Relaxed point defects in AlP (P63mc)

Each is one defect in a periodic cell, named by the atoms that it adds and removes. Nearby atoms may have rearranged, and its site needn't be the most stable one. Unless it was free, the lattice is the bulk crystal's, which may come from another functional.

One P vacancy (Al24P23, charge +3), relaxed in r2SCAN+rVV10:
47
Lattice="7.7212 0 -6.3417 -3.8606 6.6868 -6.3417 3.8606 6.6868 6.3417" pbc="T T T"
Al 3.867 4.44 -9.457
Al 1.509 7.556 -9.354
P 3.838 4.458 -7.11
P 1.907 7.783 -7.108
P 5.791 7.795 -7.112
Al 3.847 8.91 -6.389
Al 1.909 5.543 -6.31
Al 5.753 5.556 -6.337
Al 7.732 8.916 -6.314
Al 5.802 12.241 -6.338
P 3.867 2.28 -3.999
P -1.954 5.548 -3.994
P 5.751 5.59 -3.976
P 3.867 8.922 -4.021
P 7.715 8.92 -3.952
P 0.035 8.964 -3.976
P 5.819 12.224 -3.977
P 1.942 5.592 -3.948
Al 0.018 4.49 -3.189
Al 1.972 7.819 -3.164
Al 5.772 7.837 -3.164
Al 9.631 7.798 -3.199
Al 3.861 11.111 -3.162
Al 3.849 4.477 -3.117
Al 0.032 11.163 -3.114
Al 7.726 4.964 -3.01
Al -1.492 7.563 -3.012
P 1.977 1.079 -0.802
P -0.015 4.515 -0.798
P 3.859 4.456 -0.77
P 7.705 4.466 -0.77
P 1.922 7.808 -0.79
P 5.763 7.795 -0.791
P 9.584 7.763 -0.809
P -0.013 11.131 -0.768
P 3.858 11.127 -0.789
Al -0.013 2.222 -0.741
Al 3.851 2.252 0.007
Al 1.942 5.584 -0.029
Al 5.763 5.587 0.029
Al 3.848 8.908 0.015
Al 7.682 8.919 -0.03
Al 1.927 12.224 -0.027
P 1.983 5.56 2.344
P 5.809 5.568 2.39
P 3.868 8.923 2.427
Al 5.819 7.789 3.148

One P vacancy (Al24P23, charge -3), loosely relaxed in r2SCAN+rVV10:
47
Lattice="7.7212 0 -6.3417 -3.8606 6.6868 -6.3417 3.8606 6.6868 6.3417" pbc="T T T"
Al 3.856 4.502 -9.544
Al 5.444 7.782 -9.501
P 1.97 7.85 -7.235
P 3.85 4.457 -7.147
P 5.783 7.778 -7.089
Al 1.945 5.654 -6.366
Al 0.016 8.863 -6.351
Al 3.866 2.225 -6.32
Al -1.936 5.586 -6.346
Al 5.793 5.557 -6.31
Al 3.836 8.908 -6.289
Al 7.691 8.905 -6.334
Al 7.571 2.112 -6.096
P 4.06 2.207 -3.965
P -1.887 5.532 -3.969
P 1.923 5.573 -3.963
P 7.709 8.937 -3.969
P 5.896 12.484 -3.952
P 5.772 5.62 -3.936
P -0.155 8.87 -3.95
P 3.821 8.997 -3.903
Al 6.74 1.664 -3.574
Al 2.045 1.151 -3.176
Al -0.005 4.401 -3.16
Al 3.873 4.43 -3.205
Al 9.606 7.703 -3.231
Al 1.843 7.818 -3.168
Al 5.758 7.832 -3.174
Al 3.957 11.275 -3.199
Al 7.521 4.156 -3.137
P 9.592 7.761 -0.898
P 1.875 1.133 -0.786
P -0.047 4.359 -0.776
P 3.841 4.439 -0.795
P 1.901 7.764 -0.776
P 5.775 7.8 -0.792
P -0.018 11.139 -0.804
P 3.87 11.164 -0.805
P 7.714 4.46 -0.734
Al 1.871 5.494 0.007
Al 5.779 5.561 0.016
Al 9.635 5.591 0.04
Al 3.848 8.918 -0.012
P 1.796 5.429 2.382
P 5.778 5.582 2.398
P 3.888 8.85 2.361
Al 3.81 4.43 3.153

One P vacancy (Al24P23, charge +1), relaxed in r2SCAN+rVV10:
47
Lattice="7.7212 0 -6.3417 -3.8606 6.6868 -6.3417 3.8606 6.6868 6.3417" pbc="T T T"
P 1.95 7.809 -7.163
P 5.757 7.82 -7.162
P 3.837 4.442 -7.146
Al 1.921 5.571 -6.356
Al 5.755 5.572 -6.377
Al 5.793 12.235 -6.367
Al 7.709 2.22 -6.323
Al 3.849 8.92 -6.31
P 3.897 2.244 -3.956
P -1.951 5.579 -3.951
P 1.913 5.59 -3.973
P 5.79 5.562 -4.003
P -0.021 8.939 -3.996
P 7.723 8.892 -3.973
P 5.818 12.28 -3.993
P 3.855 8.937 -3.95
Al 5.839 1.134 -3.201
Al 0.005 4.452 -3.15
Al 3.848 4.481 -3.185
Al 7.719 4.472 -3.187
Al -1.941 7.811 -3.188
Al 1.908 7.808 -3.161
Al 5.794 7.798 -3.164
Al 9.658 7.794 -3.154
Al 0.033 11.15 -3.171
Al 7.711 11.118 -3.176
Al 3.873 11.168 -3.158
Al 1.941 1.116 -3.146
P 7.71 4.437 -0.823
P 3.851 4.468 -0.815
P 1.917 7.798 -0.792
P 5.778 7.795 -0.795
P 9.638 7.799 -0.754
P 0.005 11.136 -0.801
P 3.855 11.141 -0.789
P 1.927 1.108 -0.749
P -0.007 4.451 -0.748
Al 3.87 2.247 -0.032
Al 1.936 5.577 0.001
Al 5.778 5.57 -0.015
Al -0.008 8.911 -0.013
Al 3.852 8.909 0.002
Al 7.693 8.913 0.01
Al 1.93 12.238 0.013
P 1.95 5.546 2.377
P 5.811 5.583 2.365
P 3.877 8.907 2.384

One P vacancy (Al24P23, charge -1), relaxed in r2SCAN+rVV10:
47
Lattice="7.7212 0 -6.3417 -3.8606 6.6868 -6.3417 3.8606 6.6868 6.3417" pbc="T T T"
P 5.722 7.813 -7.346
P 3.848 4.445 -7.166
P 1.983 7.814 -7.131
Al 1.927 5.574 -6.351
Al 5.782 5.586 -6.409
Al 7.656 8.884 -6.409
Al 3.908 2.23 -6.335
Al 3.889 8.918 -6.305
Al 5.793 12.291 -6.293
P 3.88 2.286 -3.97
P -1.901 5.523 -3.979
P 1.863 5.596 -3.96
P 5.741 5.635 -4.014
P -0.018 8.932 -4.006
P 7.708 8.917 -3.993
P 3.874 8.991 -3.931
P 5.864 12.52 -3.923
Al -2.143 7.869 -3.592
Al 3.816 4.523 -3.211
Al 1.907 7.831 -3.168
Al 5.789 7.823 -3.157
Al 7.696 11.18 -3.214
Al 3.927 11.259 -3.188
Al 6.043 1.613 -3.146
Al 7.41 4.155 -3.108
Al -0.007 4.382 -3.091
Al 9.619 7.723 -3.133
P 2.032 1.045 -0.851
P 3.847 4.473 -0.817
P 1.909 7.768 -0.784
P 5.823 7.787 -0.781
P -0.015 11.14 -0.789
P 3.89 11.103 -0.814
P 0.002 4.315 -0.677
P 7.722 4.466 -0.741
P 9.75 7.829 -0.721
Al 3.912 2.233 -0.037
Al 5.782 5.556 0.012
Al 3.866 8.879 -0.002
Al 1.966 12.196 -0.016
Al 1.893 5.53 0.051
Al 0.227 2.03 0.315
P 1.765 5.43 2.439
P 5.77 5.567 2.382
P 3.855 8.852 2.379
Al 5.832 7.796 3.138
Al 3.801 4.457 3.169

One P vacancy (Al24P23, charge -2, atomic moments summing to 0.3 μB), loosely relaxed in r2SCAN+rVV10:
47
Lattice="7.7212 0 -6.3417 -3.8606 6.6868 -6.3417 3.8606 6.6868 6.3417" pbc="T T T"
Al 5.467 7.791 -9.676
P 3.85 4.45 -7.156
P 1.993 7.844 -7.227
P 5.755 7.794 -7.203
Al 1.942 5.627 -6.373
Al 5.786 5.574 -6.355
Al 0.037 8.887 -6.38
Al 7.674 8.894 -6.366
Al 3.884 2.228 -6.321
Al 3.86 8.922 -6.295
Al 5.787 12.278 -6.293
Al 7.713 2.074 -6.058
P 4.028 2.231 -3.958
P -1.895 5.512 -3.975
P 1.898 5.583 -3.969
P 5.75 5.641 -3.974
P -0.126 8.884 -3.987
P 7.713 8.918 -3.981
P 3.833 8.995 -3.917
P 5.886 12.492 -3.937
Al 6.469 1.656 -3.364
Al 2.03 1.132 -3.183
Al 3.852 4.469 -3.21
Al 9.621 7.708 -3.187
Al 1.854 7.823 -3.169
Al 5.766 7.837 -3.165
Al 7.707 11.171 -3.208
Al 3.941 11.268 -3.197
Al 7.458 4.182 -3.117
Al -0.002 4.39 -3.128
P 1.933 1.102 -0.802
P 3.844 4.455 -0.806
P 1.902 7.767 -0.779
P 5.796 7.8 -0.785
P 9.656 7.786 -0.82
P -0.014 11.137 -0.801
P 3.881 11.143 -0.811
P -0.026 4.341 -0.729
P 7.719 4.473 -0.73
Al 1.882 5.511 0.03
Al 5.779 5.564 0.017
Al 3.857 8.905 -0.009
Al 1.944 12.239 -0.013
P 1.782 5.427 2.411
P 5.771 5.576 2.394
P 3.888 8.849 2.369
Al 3.803 4.432 3.157

One P vacancy (Al24P23, charge -4, atomic moments summing to 0.3 μB), loosely relaxed in r2SCAN+rVV10:
47
Lattice="7.7212 0 -6.3417 -3.8606 6.6868 -6.3417 3.8606 6.6868 6.3417" pbc="T T T"
Al 5.312 7.983 -9.641
Al 3.87 4.518 -9.549
P 1.939 7.829 -7.2
P 5.769 7.789 -7.154
P 3.856 4.461 -7.149
Al 1.936 5.634 -6.357
Al 3.885 2.221 -6.324
Al -1.949 5.6 -6.329
Al 5.806 5.584 -6.319
Al 0 8.864 -6.336
Al 3.842 8.905 -6.316
Al 7.673 8.896 -6.344
Al 7.658 2.177 -5.876
P 3.995 2.202 -3.96
P -1.901 5.617 -3.958
P 1.941 5.569 -3.961
P 7.731 8.942 -3.964
P 5.838 5.567 -3.94
P -0.118 8.883 -3.948
P 3.847 8.949 -3.922
P 5.847 12.413 -3.95
Al 6.512 1.544 -3.456
Al 7.635 3.953 -3.283
Al 2.009 1.149 -3.16
Al -0.022 4.449 -3.155
Al 3.902 4.435 -3.208
Al 9.634 7.735 -3.18
Al 1.867 7.819 -3.185
Al 5.79 7.79 -3.188
Al 3.93 11.222 -3.198
P 1.864 1.143 -0.778
P -0.038 4.371 -0.775
P 3.846 4.441 -0.802
P 7.721 4.441 -0.805
P 1.904 7.774 -0.789
P 5.784 7.795 -0.794
P 9.662 7.798 -0.826
P -0.019 11.14 -0.805
P 3.855 11.157 -0.799
Al 1.878 5.513 0.01
Al 5.806 5.541 -0.007
Al 9.616 5.586 0.024
Al 3.846 8.912 -0.004
P 1.833 5.482 2.382
P 5.784 5.581 2.385
P 3.874 8.891 2.369
Al 3.819 4.438 3.14

One Al vacancy (Al23P24, charge -3), relaxed in r2SCAN+rVV10:
47
Lattice="7.7212 0 -6.3417 -3.8606 6.6868 -6.3417 3.8606 6.6868 6.3417" pbc="T T T"
Al 3.878 4.483 -9.524
Al 5.722 7.846 -9.511
P 3.863 4.443 -7.14
P 1.915 7.791 -7.12
P 5.783 7.788 -7.116
Al 5.874 5.521 -6.384
Al 1.929 5.557 -6.352
Al -1.93 5.667 -6.382
Al 3.849 8.906 -6.35
Al 7.711 8.924 -6.351
P 7.741 2.24 -4.051
P 3.881 2.221 -3.975
P -1.908 5.594 -3.979
P 1.94 5.575 -3.97
P 5.819 5.569 -3.975
P -0.004 8.913 -3.973
P 3.872 8.921 -3.961
P 7.737 8.928 -3.97
P 5.8 12.285 -3.973
Al 5.883 1.173 -3.176
Al 7.741 4.376 -3.17
Al 3.882 4.452 -3.183
Al 1.926 7.809 -3.171
Al 5.81 7.793 -3.174
Al 3.878 11.164 -3.173
Al 1.956 1.13 -3.078
Al -0.003 4.476 -3.083
Al 9.659 7.792 -3.094
P 1.809 1.173 -0.759
P -0.006 4.327 -0.764
P 3.838 4.443 -0.798
P 7.709 4.453 -0.775
P 1.923 7.799 -0.794
P 5.772 7.799 -0.796
P 9.721 7.844 -0.778
P 3.845 11.129 -0.796
P -0.011 11.156 -0.798
Al 3.77 2.164 -0.041
Al 1.833 5.525 -0.04
Al 5.769 5.561 -0.007
Al 9.628 5.659 -0.041
Al 3.848 8.908 0.025
Al 7.782 8.852 -0.039
P 1.927 5.578 2.362
P 5.799 5.588 2.375
P 3.873 8.925 2.383
Al 3.858 4.462 3.158

One Al vacancy (Al23P24, charge -2, atomic moments summing to 0.5 μB), loosely relaxed in r2SCAN+rVV10:
47
Lattice="7.7212 0 -6.3417 -3.8606 6.6868 -6.3417 3.8606 6.6868 6.3417" pbc="T T T"
Al 3.887 4.479 -9.52
Al 5.708 7.839 -9.518
Al 2.01 7.857 -9.486
P 3.866 4.481 -7.138
P 1.881 7.821 -7.102
P 5.773 7.804 -7.122
Al 5.872 5.549 -6.378
Al -1.923 5.637 -6.373
Al 3.927 2.251 -6.327
Al 1.924 5.579 -6.341
Al 3.847 8.924 -6.335
Al 5.828 12.276 -6.328
P 7.711 2.236 -4.054
P -1.91 5.591 -3.979
P 1.937 5.577 -3.965
P 5.811 5.574 -3.972
P -0.019 8.908 -3.969
P 3.874 8.92 -3.952
P 7.742 8.925 -3.966
P 3.881 2.225 -3.949
P 5.803 12.282 -3.946
Al 7.726 4.382 -3.18
Al 3.877 4.463 -3.176
Al 1.922 7.807 -3.175
Al 5.815 7.792 -3.172
Al 3.872 11.159 -3.169
Al 1.944 1.114 -3.111
Al -0.004 4.488 -3.083
P 1.772 1.138 -0.79
P -0.035 4.307 -0.764
P 3.835 4.449 -0.795
P 7.728 4.477 -0.783
P 1.936 7.778 -0.796
P 5.827 7.8 -0.792
P 9.684 7.792 -0.824
P 0.014 11.13 -0.803
P 3.857 11.137 -0.798
Al 3.728 2.189 -0.022
Al 1.827 5.51 -0.041
Al 5.778 5.562 -0.005
Al 0.001 8.905 -0.012
Al 3.875 8.908 -0.003
P 1.926 5.569 2.363
P 5.796 5.578 2.368
P 3.896 8.946 2.355
Al 3.859 4.453 3.153
Al 1.979 7.804 3.155

One interstitial P atom (Al24P25, charge +1), loosely relaxed in r2SCAN+rVV10:
49
Lattice="7.7212 0 -6.3417 -3.8606 6.6868 -6.3417 3.8606 6.6868 6.3417" pbc="T T T"
Al 3.873 4.441 -9.459
P 1.973 7.803 -7.21
P 3.874 4.425 -7.106
P 5.816 7.745 -7.1
Al 1.955 5.585 -6.36
Al 3.9 8.899 -6.372
Al 5.798 5.503 -6.286
Al 0.056 8.882 -6.334
Al 7.741 8.859 -6.282
Al 5.819 12.174 -6.281
P 6.308 2.374 -4.829
P 8.405 2.577 -4.254
P -1.937 5.545 -3.961
P 1.985 5.622 -3.995
P 0.078 8.89 -3.954
P 3.891 8.888 -3.991
P 3.586 2.228 -3.924
P 5.811 5.537 -3.922
P 7.708 8.9 -3.887
P 5.771 12.151 -3.93
Al 5.428 0.948 -3.189
Al 0.061 4.555 -3.207
Al 7.844 4.616 -3.167
Al 3.841 4.447 -3.13
Al -1.798 7.719 -3.118
Al 1.994 7.808 -3.14
Al 5.776 7.773 -3.134
Al 0.029 11.109 -3.139
Al 3.851 11.07 -3.13
Al 9.674 7.938 -3.049
P 0.071 4.608 -0.853
P 2.056 0.987 -0.845
P 3.845 4.428 -0.758
P 7.747 4.446 -0.811
P 5.765 7.745 -0.765
P 1.969 7.827 -0.766
P 0.004 11.076 -0.764
P 3.882 11.124 -0.76
P 9.742 7.819 -0.504
Al 0.366 2.406 -0.252
Al 5.795 5.513 0.01
Al 1.923 12.178 0.028
Al 1.992 5.639 0.077
Al 3.875 8.912 0.057
Al 7.63 8.909 0.056
P 5.807 5.508 2.379
P 3.831 8.988 2.444
P 2.049 5.739 2.477
Al 5.65 7.709 3.166

One interstitial P atom (Al24P25, charge +3), loosely relaxed in r2SCAN+rVV10:
49
Lattice="7.7212 0 -6.3417 -3.8606 6.6868 -6.3417 3.8606 6.6868 6.3417" pbc="T T T"
P 3.833 6.666 -11.189
P 3.854 4.451 -7.106
P 1.918 7.79 -7.107
P 5.788 7.803 -7.121
Al 1.929 5.565 -6.351
Al 5.772 5.582 -6.35
Al 3.855 8.892 -6.35
P 7.74 2.162 -4.014
P 3.838 2.269 -3.976
P -1.993 5.63 -4.005
P 1.919 5.606 -3.989
P 5.779 5.575 -3.989
P 3.911 8.904 -3.99
P 7.741 8.874 -3.982
P 0.074 8.955 -3.973
P 5.888 12.312 -4
Al 1.941 1.138 -3.163
Al 3.848 4.483 -3.161
Al 1.968 7.814 -3.157
Al 5.818 7.791 -3.152
Al 5.693 1.204 -3.085
Al 0.111 4.405 -3.14
Al 7.704 4.564 -3.145
Al -1.796 7.882 -3.101
Al 7.745 11.01 -3.083
Al 3.738 11.059 -3.129
P 1.936 1.126 -0.783
P 7.655 4.415 -0.809
P -0.02 4.505 -0.807
P 3.837 4.461 -0.802
P 1.936 7.798 -0.799
P 5.793 7.787 -0.796
P 9.628 7.79 -0.787
P -0.006 11.125 -0.788
P 3.895 11.107 -0.801
Al -0.012 2.277 -0.115
Al 9.588 5.524 -0.129
Al 1.975 12.236 -0.111
Al 3.859 2.256 0
Al 1.933 5.583 -0.015
Al 5.752 5.574 -0.013
Al 0.017 8.893 -0.004
Al 3.867 8.876 -0.007
Al 7.697 8.901 0.005
P 1.938 5.541 2.364
P 5.816 5.61 2.363
P 3.857 8.914 2.371
Al 3.887 4.482 3.168
Al 1.941 7.776 3.168

One interstitial P atom (Al24P25, charge -1), loosely relaxed in r2SCAN+rVV10:
49
Lattice="7.7212 0 -6.3417 -3.8606 6.6868 -6.3417 3.8606 6.6868 6.3417" pbc="T T T"
P 3.084 6.002 -10.579
Al 4.151 4.368 -9.449
P 1.956 7.78 -7.197
P 5.809 7.785 -7.172
P 3.901 4.426 -7.119
Al 1.954 5.562 -6.405
Al 5.828 5.568 -6.363
Al 0.025 8.896 -6.386
Al 3.877 8.912 -6.394
Al 3.914 2.206 -6.29
P 4.707 12.674 -4.228
P 7.808 2.38 -3.985
P -1.699 5.558 -3.955
P 2.03 5.635 -4.024
P 5.841 5.641 -3.989
P 0.028 8.922 -4.007
P 3.901 8.89 -4.002
P 7.799 8.901 -3.996
P 3.91 2.372 -3.934
Al 2.046 1.094 -3.177
Al 5.865 1.18 -3.225
Al 0.192 4.458 -3.178
Al 3.914 4.564 -3.181
Al 7.762 4.553 -3.201
Al -1.911 7.807 -3.214
Al 1.959 7.828 -3.198
Al 5.856 7.84 -3.158
Al 3.651 11.03 -3.109
P 7.742 4.445 -0.851
P 1.955 1.07 -0.797
P 0.05 4.455 -0.811
P 3.889 4.461 -0.811
P 1.958 7.8 -0.818
P 5.84 7.786 -0.779
P 9.69 7.828 -0.828
P -0.023 11.115 -0.832
P 3.859 11.103 -0.772
Al 0.042 2.221 0.004
Al 5.838 5.541 0.015
Al 1.963 5.573 -0.012
Al 9.649 5.609 0.015
Al 0.015 8.909 -0.034
Al 3.899 8.886 0.015
Al 1.906 12.215 0.024
P 5.654 5.547 2.381
P 1.942 5.647 2.351
P 3.973 8.927 2.379
Al 3.777 4.437 3.156
Al 2.022 7.849 3.159

One interstitial P atom (Al24P25, charge -3), relaxed in r2SCAN+rVV10:
49
Lattice="7.7212 0 -6.3417 -3.8606 6.6868 -6.3417 3.8606 6.6868 6.3417" pbc="T T T"
P 3.842 6.673 -11.072
Al 3.857 4.679 -9.686
Al 2.128 7.695 -9.685
Al 5.611 7.694 -9.685
P 3.858 4.479 -7.234
P 1.954 7.768 -7.237
P 5.752 7.779 -7.229
Al 1.903 5.532 -6.42
Al 5.821 5.558 -6.415
Al 0.03 8.877 -6.405
Al 3.841 8.938 -6.416
Al 7.667 8.901 -6.405
Al 7.749 2.097 -6.132
Al -2.065 5.61 -6.125
Al 5.873 12.338 -6.114
P 3.969 2.193 -4.025
P 2.064 5.51 -4.02
P 5.824 5.698 -4.012
P -0.072 8.862 -4.023
P 3.751 8.856 -4.014
P 7.72 9.025 -4.023
P 7.753 2.652 -3.814
P -1.557 5.382 -3.808
P 5.413 12.049 -3.795
Al 3.99 4.435 -3.224
Al 1.862 7.724 -3.223
Al 5.768 7.912 -3.221
Al 0.289 4.316 -3.072
Al 7.757 4.78 -3.074
Al 3.573 10.987 -3.061
P 1.967 1.092 -0.837
P 3.881 4.451 -0.834
P 1.903 7.775 -0.831
P 5.769 7.818 -0.828
P 9.642 7.835 -0.836
P -0.047 11.117 -0.833
P 0.058 4.357 -0.724
P 7.769 4.553 -0.725
P 3.728 11.13 -0.712
Al 7.731 8.95 -0.065
Al 1.929 5.555 0.001
Al 5.796 5.574 0
Al 3.835 8.913 0.006
P 5.665 5.524 2.364
P 1.967 5.728 2.362
P 3.978 8.856 2.371
Al 3.759 4.415 3.155
Al 5.898 7.739 3.153
Al 1.952 7.937 3.157

One interstitial P atom (Al24P25, charge -2, atomic moments summing to 0.5 μB), loosely relaxed in r2SCAN+rVV10:
49
Lattice="7.7212 0 -6.3417 -3.8606 6.6868 -6.3417 3.8606 6.6868 6.3417" pbc="T T T"
P 3.926 6.739 -10.994
Al 5.664 7.723 -9.654
Al 3.838 4.634 -9.618
Al 2.073 7.696 -9.624
P 3.861 4.476 -7.205
P 1.957 7.778 -7.209
P 5.766 7.795 -7.221
Al 3.876 2.254 -6.391
Al 1.908 5.54 -6.408
Al 5.812 5.575 -6.409
Al 0.033 8.897 -6.392
Al 3.854 8.941 -6.405
Al 7.685 8.91 -6.385
Al 7.765 2.164 -6.218
Al -1.999 5.61 -6.2
Al 5.888 12.346 -6.146
P 3.953 2.202 -4.013
P 2.007 5.505 -4.016
P 5.786 5.699 -4.015
P 3.763 8.843 -4.012
P -0.054 8.879 -4.01
P 7.724 9.004 -4.002
P 7.726 2.59 -3.869
P -1.625 5.388 -3.85
P 5.451 12.065 -3.831
Al 3.948 4.442 -3.217
Al 1.866 7.722 -3.211
Al 5.772 7.902 -3.206
Al 0.225 4.282 -3.114
Al 7.693 4.736 -3.092
Al 3.596 10.987 -3.093
P 1.976 1.108 -0.838
P 0.04 4.399 -0.767
P 3.878 4.457 -0.831
P 1.909 7.78 -0.825
P 5.782 7.814 -0.821
P 9.661 7.834 -0.821
P -0.023 11.135 -0.811
P 7.774 4.542 -0.742
P 3.767 11.12 -0.742
Al 1.929 5.559 -0.006
Al 5.8 5.571 -0.004
Al 3.844 8.903 -0.001
P 5.676 5.529 2.364
P 1.928 5.673 2.364
P 3.963 8.819 2.362
Al 3.764 4.43 3.167
Al 5.895 7.741 3.151
Al 1.944 7.887 3.161

One interstitial Al atom (Al25P24, charge +3), relaxed in r2SCAN+rVV10:
49
Lattice="7.7212 0 -6.3417 -3.8606 6.6868 -6.3417 3.8606 6.6868 6.3417" pbc="T T T"
Al 3.886 6.714 -11.559
Al 3.904 4.386 -9.447
P 3.899 4.441 -7.111
P 1.91 7.788 -7.11
P 5.803 7.839 -7.11
Al 3.858 2.215 -6.286
Al 1.99 5.575 -6.331
Al 5.777 5.617 -6.33
Al 0.001 8.935 -6.292
Al 3.849 8.879 -6.331
P 7.744 2.178 -4.013
P -1.962 5.636 -4.016
P 1.964 5.619 -3.975
P 5.796 5.579 -3.974
P 3.92 8.922 -3.975
P 5.903 12.314 -4.014
P 3.851 2.256 -3.923
P 7.764 8.894 -3.928
P 0.063 8.958 -3.931
Al 1.929 1.128 -3.153
Al 0.081 4.478 -3.212
Al 7.731 4.522 -3.206
Al 3.868 11.125 -3.215
Al 5.742 1.173 -3.103
Al 3.87 4.484 -3.146
Al 1.984 7.832 -3.149
Al 5.826 7.797 -3.148
Al -1.826 7.87 -3.105
P 0 4.596 -0.852
P 3.991 11.099 -0.854
P 7.627 4.388 -0.846
P 3.834 4.452 -0.783
P 1.958 7.839 -0.785
P 5.827 7.779 -0.784
P 1.89 1.099 -0.73
P 9.696 7.777 -0.732
P 0.018 11.184 -0.743
Al -0.005 2.426 -0.113
Al 9.517 5.473 -0.11
Al 2.102 12.17 -0.114
Al 1.961 5.624 0.005
Al 5.752 5.569 0.005
Al 0.034 8.913 0.048
Al 3.908 8.884 0.006
P 1.963 5.573 2.384
P 5.837 5.602 2.382
P 3.878 8.942 2.385
Al 3.905 4.499 3.18
Al 1.98 7.794 3.187

One interstitial Al atom (Al25P24, charge +2, atomic moments summing to 0.4 μB), loosely relaxed in r2SCAN+rVV10:
49
Lattice="7.7212 0 -6.3417 -3.8606 6.6868 -6.3417 3.8606 6.6868 6.3417" pbc="T T T"
Al 3.883 6.707 -11.516
Al 3.901 4.399 -9.461
P 3.891 4.452 -7.119
P 1.922 7.79 -7.115
P 5.8 7.829 -7.121
Al 3.863 2.223 -6.314
Al 1.975 5.574 -6.335
Al 5.783 5.609 -6.336
Al 0.008 8.935 -6.319
Al 3.853 8.89 -6.334
P 7.749 2.216 -3.998
P -1.925 5.613 -3.999
P 1.966 5.609 -3.975
P 5.803 5.59 -3.975
P 0.067 8.95 -3.953
P 3.911 8.922 -3.973
P 7.757 8.904 -3.953
P 5.859 12.291 -3.996
P 3.868 2.261 -3.948
Al 1.954 1.132 -3.153
Al 0.075 4.476 -3.192
Al 3.88 4.485 -3.152
Al 7.727 4.514 -3.189
Al 1.982 7.824 -3.152
Al 5.826 7.807 -3.152
Al 3.868 11.127 -3.187
Al 0.037 11.17 -3.16
Al 5.755 1.167 -3.115
Al -1.829 7.864 -3.121
P 1.917 1.113 -0.752
P 7.636 4.404 -0.831
P 3.846 4.463 -0.784
P 0.005 4.574 -0.833
P 1.958 7.825 -0.784
P 5.817 7.786 -0.785
P 9.678 7.79 -0.756
P 3.965 11.097 -0.827
P 0.011 11.163 -0.765
Al 0.002 2.391 -0.098
Al 9.539 5.494 -0.095
Al 2.067 12.188 -0.1
Al 1.957 5.61 0.014
Al 5.762 5.574 0.015
Al 0.028 8.913 0.021
Al 3.898 8.888 0.018
P 1.959 5.578 2.391
P 5.83 5.596 2.392
P 3.89 8.937 2.396
Al 1.968 7.806 3.183

P in place of one Al atom (Al47P49, charge +2), relaxed in r2SCAN+rVV10:
96
Lattice="0 0 12.6834 11.5818 6.6868 0 0 13.3735 0" pbc="T T T"
P 0 2.225 0.01
Al 3.872 2.284 0.04
Al 1.984 5.551 0.04
Al 5.815 5.583 0.023
Al 0 8.887 0.022
Al 3.865 8.916 0.014
Al 7.718 8.97 0.041
Al 1.886 12.23 0.041
Al 9.607 12.232 0.04
Al 5.768 12.27 0.022
Al 7.725 15.602 0.01
Al 9.7 18.911 0.04
P 0.001 2.228 2.265
P 3.88 2.241 2.392
P 1.951 5.581 2.392
P 5.793 5.571 2.391
P 0 8.911 2.39
P 3.862 8.915 2.384
P 7.703 8.928 2.393
P 1.928 12.238 2.393
P 5.789 12.259 2.389
P 9.633 12.266 2.392
P 7.722 15.601 2.38
P 9.655 18.922 2.393
Al 0.001 4.51 3.137
Al 9.602 7.772 3.136
Al 1.977 14.461 3.137
Al 3.871 4.463 3.205
Al 1.932 7.815 3.193
Al 5.777 7.793 3.194
Al 0 11.129 3.204
Al 3.871 11.134 3.193
Al 7.709 11.15 3.204
Al 5.805 14.48 3.193
Al 9.648 14.5 3.193
Al 7.709 17.82 3.194
P 1.921 1.119 5.511
P 0.001 4.445 5.511
P 9.662 7.804 5.509
P 3.865 4.457 5.571
P 1.933 7.796 5.564
P 5.795 7.802 5.564
P 0 11.138 5.57
P 3.857 11.144 5.564
P 7.719 11.145 5.57
P 5.789 14.489 5.564
P 9.651 14.481 5.564
P 7.726 17.831 5.564
Al 0.001 2.227 6.298
Al 3.856 2.226 6.341
Al 1.929 5.565 6.339
Al 9.656 5.577 6.342
Al 7.731 8.913 6.34
Al 1.929 12.264 6.34
Al 9.658 12.252 6.342
Al 5.799 5.574 6.355
Al 0.002 8.907 6.354
Al 3.863 8.915 6.359
Al 5.787 12.261 6.354
Al 7.723 15.601 6.358
P 0 2.227 8.68
P 1.923 5.566 8.729
P 5.794 5.573 8.729
P 9.653 5.582 8.732
P 0.001 8.911 8.728
P 3.862 8.915 8.737
P 7.73 8.911 8.729
P 9.665 12.25 8.733
P 1.929 12.27 8.73
P 5.789 12.258 8.729
P 3.852 15.596 8.731
P 7.723 15.601 8.736
Al 1.906 1.127 9.479
Al 0.003 4.427 9.48
Al 3.863 4.457 9.502
Al 7.72 4.459 9.519
Al 1.927 7.798 9.518
Al 5.793 7.798 9.52
Al 9.673 7.813 9.479
Al -0.001 11.139 9.502
Al 3.859 11.147 9.519
Al 7.719 11.145 9.502
Al 5.788 14.484 9.517
Al 9.653 14.483 9.518
P 1.824 1.181 11.934
P 0.006 4.329 11.935
P 3.886 4.471 11.881
P 7.749 4.483 11.898
P 1.924 7.767 11.898
P 5.827 7.809 11.899
P 9.755 7.859 11.933
P 0.002 11.113 11.881
P 3.83 11.17 11.897
P 7.698 11.158 11.882
P 9.66 14.447 11.896
P 5.758 14.496 11.896
